Relaxed structures: amorphous Si61Al39 oxynitride with 40% N

A learned potential made each cell by melting and quenching, and DFT then relaxed it at 0 K.

A cell of the glass, with its volume free (Al16N24O36Si24), relaxed in r2SCAN+rVV10:
100
Lattice="10.4656 0 0 0 10.4656 0 0 0 10.4656" pbc="T T T"
O 6.502 6.884 0.536
N 1.404 6.66 0.559
Si 8.203 6.762 0.648
Si 10.007 1.75 0.846
Si 2.77 5.624 0.819
N 5.328 9.693 0.801
N 8.337 5.065 0.913
Si 3.583 9.863 0.864
Al 1.129 8.378 1.229
O 3.209 0.866 1.337
O 9.338 0.578 1.713
O 10.261 3.005 1.792
O 4.201 5.75 1.889
O 2.797 8.823 1.859
O 8.477 7.635 1.996
Al 5.762 6.64 2.164
O 7.295 3.227 2.313
O 2.087 4.768 2.28
Si 5.806 9.898 2.418
Si 7.981 4.67 2.545
N 6.76 0.789 2.767
N 4.498 2.701 2.934
Al 0.542 4.075 2.859
N 0.392 8.544 2.872
Al 3.503 1.196 2.983
O 5.759 8.258 3.007
Si 8.437 0.662 3.062
Si 6.143 2.414 3.139
Al 3.697 4.365 3.089
O 6.826 5.648 3.094
Si 9.287 8.257 3.337
O 9.432 4.891 3.451
O 4.561 10.246 3.491
O 8.533 9.678 3.755
O 2.015 0.632 3.882
O 8.903 1.891 4.01
Al 1.584 9.271 3.962
O 1.165 3.109 4.104
Al 4.627 8.618 4.391
O 6.537 2.899 4.644
O 3.839 4.764 4.729
O 2.96 8.494 4.733
N 9.103 7.414 4.767
Si 1.458 1.81 4.951
Al 9.667 5.725 5.172
Si 9.186 2.183 5.596
N 0.088 1.241 5.836
O 5.214 7.828 5.816
O 1.054 9.359 5.775
O 9.481 3.799 5.935
N 2.656 2.185 6.042
O 0.853 5.517 5.977
Al 3.748 3.706 6.067
Si 6.681 2.786 6.226
Al 8.545 8.065 6.366
Al 2.724 9.122 6.479
N 7.908 1.683 6.612
O 5.2 2.355 6.73
O 6.842 4.312 6.728
O 8.76 6.209 6.826
O 7.06 9.097 6.813
N 4.299 10.136 6.838
Si 0.25 10.328 6.835
Si 5.429 8.816 7.076
Al 2.191 6.058 7.188
Al 0.118 4.42 7.286
N 3.419 4.733 7.521
N 9.37 9.516 7.532
Al 7.698 0.15 7.634
Si 2.129 1.956 7.634
Si 7.673 5.31 7.658
N 2.682 7.751 7.652
Si 4.735 1.088 7.796
N 1.477 0.335 7.931
N 0.991 3.1 8.17
O 0.753 5.839 8.349
O 6.807 6.379 8.391
N 6.125 0.533 8.64
N 3.575 2.115 8.627
O 8.649 4.373 8.614
N 5.231 8.354 8.779
Si 3.855 3.927 8.958
Si 3.485 8.128 9.065
Al 9.363 8.86 9.399
O 5.251 4.529 9.541
Al 5.509 6.314 9.527
Si 1.429 0.026 9.643
Si 6.101 9.641 9.705
Si 1.32 3.246 9.833
O 7.702 9.341 9.773
N 2.981 9.617 9.785
Si 0.304 6.167 9.877
N 9.298 7.041 9.853
O 3.786 6.769 10.079
Si 8.889 3.99 10.198
N 2.691 4.197 10.248
O 0.071 4.426 10.236
O 8.82 2.387 10.304
N 0.353 9.396 10.298
N 0.985 1.602 10.401

A cell of the glass, with its volume free (Al15N23O36Si24), relaxed in r2SCAN+rVV10:
98
Lattice="10.3556 0 0 0 10.3556 0 0 0 10.3556" pbc="T T T"
N 1.817 5.573 0.128
N 6.317 4.793 0.57
N 2.268 8.579 0.723
N 7.14 7.694 1.026
Si 3.38 9.846 0.985
N 7.678 2.552 1.232
O 9.835 7.829 1.201
Si 8.139 0.894 1.254
Si 3.452 2.498 1.348
Si 6.296 6.278 1.47
O 2.491 0.987 1.578
N 9.751 1.304 1.554
Si 6.26 3.276 1.621
O 0.266 4.107 1.643
Si 1.614 4.964 1.706
N 5.03 2.029 1.796
Al 9.27 3.105 2.008
Al 1.039 8.1 2.045
N 2.982 3.937 2.096
Si 0.843 0.894 2.194
N 4.785 6.511 2.246
N 4.512 9.48 2.206
Al 8.484 7.485 2.315
O 7.351 0.085 2.438
O 7.538 5.963 2.645
Al 5.683 0.475 2.747
N 1.493 6.386 2.73
O 0.868 9.72 2.862
Al 4.292 4.858 2.999
Si 4.527 8.002 3.091
N 6.024 3.978 3.337
O 0.946 1.835 3.52
N 8.865 3.786 3.755
O 9.296 7.49 3.842
Si 7.552 4.809 3.902
O 3.181 7.879 4.062
Si 2.228 6.567 4.211
O 5.773 8.065 4.172
O 5.788 0.891 4.519
O 3.285 5.295 4.465
Al 10.183 2.811 4.65
Al 0.643 0.214 4.67
Al 5.543 2.663 4.703
O 3.838 2.859 4.878
O 2.287 0.363 5.193
N 9.566 1.218 5.283
N 7.269 5.861 5.302
Si 10.023 7.63 5.261
O 0.307 9.033 5.388
N 1.242 3.762 5.54
Si 2.909 3.946 5.528
Si 6.251 7.287 5.536
N 1.133 6.603 5.612
Al 5.969 10.212 6.03
O 6.175 3.238 6.223
Si 0.605 5.032 6.399
O 4.99 6.677 6.363
N 6.928 8.623 6.382
O 9.382 4.635 6.497
Si 2.79 0.174 6.671
Si 8.231 5.747 6.735
N 9.188 7.209 6.727
Si 8.931 1.003 6.786
N 4.381 9.938 6.825
O 3.341 4.719 6.898
O 7.17 1.044 6.979
Si 8.305 8.53 7.348
Al 1.596 7.476 7.44
O 9.146 9.867 7.4
O 1.934 9.27 7.487
Si 6.36 2.397 7.579
Si 4.212 5.924 7.573
N 2.379 1.488 7.737
O 9.492 2.032 7.841
O 1.053 5.585 7.887
O 7.422 5.703 8.141
O 5.051 1.841 8.296
N 3.337 7.223 8.325
Al 4.353 8.956 8.355
Al 0.678 1.817 8.621
O 7.062 3.268 8.74
O 5.063 5.148 8.685
Si 3.595 1.5 8.908
O 8.291 8.157 9.026
O 0.819 7.863 9.079
Si 6.546 4.737 9.184
O 5.788 8.604 9.231
O 0.762 3.368 9.321
Al 1.631 9.567 9.303
Si 0.655 4.907 9.444
O 0.607 0.462 9.702
O 9.572 5.614 9.706
N 3.569 10.232 9.653
Al 9.659 7.32 9.861
Al 2.499 7.1 9.993
O 3.339 2.587 10.092
Si 7.098 8.791 10.095
O 7.673 10.292 10.32

A cell of the glass, with its volume free (Al16N24O36Si24), relaxed in r2SCAN+rVV10:
100
Lattice="10.8166 0 0 0 10.8166 0 0 0 10.8166" pbc="T T T"
N 6.246 2.679 0.164
O 7.716 10.455 0.203
O 9.364 1.506 0.339
Si 9.261 10.699 0.494
Si 10.573 2.477 0.778
N 1.448 9.12 1.036
O 0.295 6.298 1.105
Al 3.305 8.532 1.269
N 1.046 1.485 1.398
O 4.001 2.453 1.418
Si 6.119 5.736 1.58
O 1.908 4.236 1.836
O 6.367 7.312 1.841
N 10.024 3.725 1.911
Si 0.89 7.616 1.912
O 10.01 10.437 1.94
Al 2.403 2.508 2.033
Al 5.572 3.163 1.969
O 2.525 7.059 2.021
Si 0.819 10.726 2.037
O 7.157 4.411 2.12
Si 0.377 4.962 2.094
N 4.799 5.054 2.454
N 4.395 9.164 2.497
Al 2.953 5.439 2.747
Si 8.667 4.342 2.8
O 9.05 5.891 2.873
Si 5.716 8.278 3.021
N 0.02 8.057 3.246
N 1.698 10.505 3.406
O 0.82 5.532 3.548
N 5.785 2.308 3.635
O 2.989 2.418 3.733
O 6.922 9.119 3.795
Al 3.363 9.867 3.836
Al 9.383 7.232 3.885
N 8.388 3.583 4.319
Al 4.951 5.529 4.368
N 5.511 7.221 4.393
Al 0.825 9.232 4.363
Si 4.415 1.728 4.487
N 3.141 5.133 4.619
O 4.288 0.186 4.743
Si 6.819 3.004 4.762
O 2.568 8.516 4.78
Si 2.809 3.52 5.056
Si 6.834 8.069 5.102
O 5.959 4.422 5.309
Al 1.085 5.507 5.345
N 8.32 7.357 5.311
O 10.417 9.696 5.445
N 1.238 3.566 5.562
O 10.071 5.309 5.742
O 4 2.656 5.818
Si 9.04 4.011 5.872
N 7.029 2.395 6.33
Si 2.431 8.22 6.39
N 1.173 7.06 6.499
O 6.293 8.675 6.51
O 8.521 0.02 6.801
O 7.978 4.915 6.832
Al 8.92 6.491 6.802
O 2.164 9.856 6.785
N 9.634 2.713 6.896
Si 0.558 2.865 6.911
Si 9.734 9.767 6.869
Al 6.416 4.014 7.026
Si 8.177 1.549 7.274
N 3.662 7.67 7.388
O 9.53 8.238 7.519
Si 5.223 8.303 7.639
N 1.455 1.741 7.843
Si 1.529 0.046 7.9
O 10.797 10.384 7.939
Al 0.176 7.288 8.017
O 0.882 4.08 8.083
O 4.897 9.727 8.333
O 9.893 5.972 8.371
N 5.808 4.318 8.649
O 5.884 7.146 8.605
O 7.605 1.456 8.773
Al 10.034 4.36 9.148
Al 3.034 7.391 9.11
Si 1.586 2.934 9.172
O 1.237 7.896 9.349
Si 5.322 5.792 9.38
N 2.22 10.394 9.417
Si 3.991 10.139 9.613
O 3.069 2.927 9.717
O 8.439 4.052 9.737
O 3.729 5.948 9.698
Si 6.862 3.988 10.038
Al 6.735 0.916 10.246
Si 1.031 9.397 10.194
N 4.888 0.496 10.309
N 0.324 3.317 10.25
O 10.29 9.847 10.306
O 3.763 8.577 10.36
Al 4.419 2.206 10.537
N 6.262 5.471 10.765

A cell of the glass, with its volume free (Al15N25O35Si25), relaxed in r2SCAN+rVV10:
100
Lattice="10.6046 0 0 0 10.6046 0 0 0 10.6046" pbc="T T T"
N 6.407 10.085 0.054
N 3.936 1.119 0.157
Al 5.406 5.353 0.407
O 1.774 2.715 0.585
N 5.557 7.23 0.677
O 7.131 5.129 0.823
O 0.505 7.892 0.776
Al 9.293 2.139 0.866
N 4.088 3.858 0.988
Al 2.991 10.323 0.991
O 1.099 10.367 1.01
O 1.674 5.617 1.129
O 9.715 5.709 1.112
N 8.744 0.45 1.284
Si 7.169 0.064 1.537
O 6.128 1.5 1.458
Si 0.377 6.496 1.63
Si 2.887 4.842 1.849
O 8.511 3.26 1.87
Si 4.593 7.619 1.945
Al 10.307 0.104 2.05
O 0.073 1.871 2.217
Si 1.603 2.354 2.164
N 3.686 9.07 2.211
Al 5.037 2.722 2.338
Si 7.51 4.396 2.263
O 2.663 1.109 2.485
N 3.874 6.075 2.457
O 6.066 3.999 2.802
O 6.83 9.833 2.876
N 2.142 3.761 3.047
O 8.067 5.517 3.258
O 10.382 9.601 3.295
N 0.145 6.54 3.429
N 5.186 7.701 3.809
Si 3.783 8.888 3.927
Si 3.992 6.431 4.115
Al 6.788 8.649 4.138
Al 3.115 0.961 4.211
N 4.278 2.481 4.204
Si 9.094 6.292 4.179
N 8.46 7.87 4.43
Si 3.019 3.645 4.518
N 2.762 7.575 4.506
Si 9.705 9.058 4.601
Si 1.136 7.198 4.681
O 1.495 1.225 4.798
O 7.272 3.197 4.932
O 3.681 5.074 4.926
N 4.014 10.202 4.903
O 9.975 2.777 5.259
O 0.329 8.395 5.427
Al 5.652 2.826 5.519
O 9.113 10.294 5.517
N 9.072 5.31 5.697
Si 8.596 3.548 5.759
Si 0.704 2.089 5.894
O 2.044 3.329 5.918
O 1.054 6.091 5.98
N 6.588 9.262 5.984
Al 5.077 10.293 6.38
O 6.099 1.256 6.496
Si 8.065 9.847 6.645
O 5.619 6.464 6.696
N 4.803 3.609 6.886
Si 10.243 5.55 6.92
Al 6.86 7.675 6.93
O 0.43 1.349 7.284
N 8.182 2.982 7.359
Al 3.012 3.954 7.378
O 8.492 8.421 7.381
O 2.198 8.283 7.491
O 10.529 4.087 7.603
Si 1.605 6.801 7.558
Si 7.109 1.727 7.779
O 2.551 5.556 7.832
O 8.105 0.356 7.87
O 4.354 9.831 7.887
N 10.581 6.751 8.087
Si 5.22 6.42 8.308
Si 5.061 3.453 8.552
Si 9.296 3.506 8.615
O 6.402 7.611 8.634
Si 3.33 8.792 8.604
Al 10.151 0.734 8.69
Al 9.543 8.099 8.824
N 3.394 3.112 8.935
O 4.014 7.333 8.863
N 6.099 2.053 9.132
O 8.681 4.869 9.18
N 5.449 5.013 9.199
N 10.417 9.622 9.281
N 9.657 2.236 9.662
N 2.607 9.257 10.034
O 8.369 7.597 10.131
Al 6.653 8.294 10.264
Si 5.571 0.949 10.411
Si 0.972 9.19 10.442
Si 3.253 2.663 10.498
Al 8.497 5.866 10.546

A cell of the glass, with its volume free (Al15N23O36Si24), relaxed in r2SCAN+rVV10:
98
Lattice="10.346 0 0 0 10.346 0 0 0 10.346" pbc="T T T"
O 5.845 3.476 0.079
Si 9.97 7.649 0.068
N 8.415 8.269 0.064
Al 5.624 0.334 0.329
Si 7.35 2.984 0.25
Al 9.965 4.587 0.276
O 9.873 0.458 0.537
Al 4.627 4.611 0.511
N 2.299 0.321 0.796
O 1.25 3.831 0.788
N 5.363 6.279 0.762
Al 8.291 10.106 0.795
O 10.325 6.249 0.93
O 7.09 1.508 1.105
N 5.379 8.818 1.139
N 8.416 3.99 1.161
O 0.537 8.513 1.188
Si 0.756 10.191 1.365
O 4.732 1.344 1.669
O 3.751 4.005 1.851
Si 6.169 7.129 1.972
Si 2.196 3.799 2.141
Si 3.193 0.969 2.161
Al 1.169 6.954 2.264
O 2.763 7.704 2.281
O 7.56 6.312 2.462
Si 4.083 8.565 2.499
Si 7.732 4.645 2.568
N 8.164 9.52 2.615
Al 5.974 2.112 2.734
N 2.254 2.208 2.897
N 1.605 5.222 2.918
N 6.263 3.95 2.993
O 3.63 10.018 3.117
N 0.605 10.245 3.065
N 5.256 7.584 3.358
Si 9.646 9.257 3.458
O 7.067 1.376 3.842
N 10.261 7.624 3.771
O 8.899 4.715 3.959
Si 7.451 10.213 4.029
Al 1.117 1.343 4.075
O 10.023 2.309 4.212
O 4.681 2.428 4.366
Si 5.259 4.004 4.382
Si 2.263 5.318 4.433
Al 8.911 6.465 4.443
O 3.803 4.811 4.6
Si 6.05 7.877 4.831
O 7.508 7.269 4.866
O 6.267 9.499 4.899
O 8.878 9.833 4.907
Si 9.826 3.633 5.014
N 2.238 6.873 5.178
O 1.07 4.402 5.284
Si 0.69 7.627 5.389
N 2.094 1.13 5.711
Al 3.517 2.212 5.685
O 6.185 4.198 5.664
N 9.917 6.511 6.141
N 5.146 7.184 6.107
Si 3.493 7.492 6.187
O 3.34 9.099 6.192
N 0.669 9.079 6.262
N 9.419 3.675 6.617
Si 2.043 10.032 6.555
Al 9.253 9.628 6.682
O 3.909 3.366 6.935
Al 0.373 5.011 6.966
O 7.381 6.008 7.142
Al 5.697 3.503 7.181
O 8.621 0.753 7.293
O 6.107 1.807 7.375
Si 5.942 6.592 7.529
Si 8.815 6.667 7.528
O 3.036 6.829 7.639
N 8.457 8.327 7.671
O 1.726 4.566 7.887
Al 3.441 4.892 7.947
O 5.224 5.171 7.98
Si 7.396 1.255 8.208
Si 9.089 3.709 8.267
O 2.191 9.83 8.315
N 9.39 5.43 8.629
N 5.986 7.753 8.811
Al 2.201 8.003 8.763
O 2.313 1.96 8.923
N 7.855 2.759 8.97
Si 7.481 8.66 9.024
O 0.559 7.667 9.09
O 10.3 3.288 9.306
Al 1.771 3.508 9.402
N 7.13 10.333 9.445
O 4.394 0.39 9.474
Si 2.821 0.592 9.502
O 3.349 4.481 9.644
O 3.385 7.873 9.954
Si 4.946 7.668 10.196
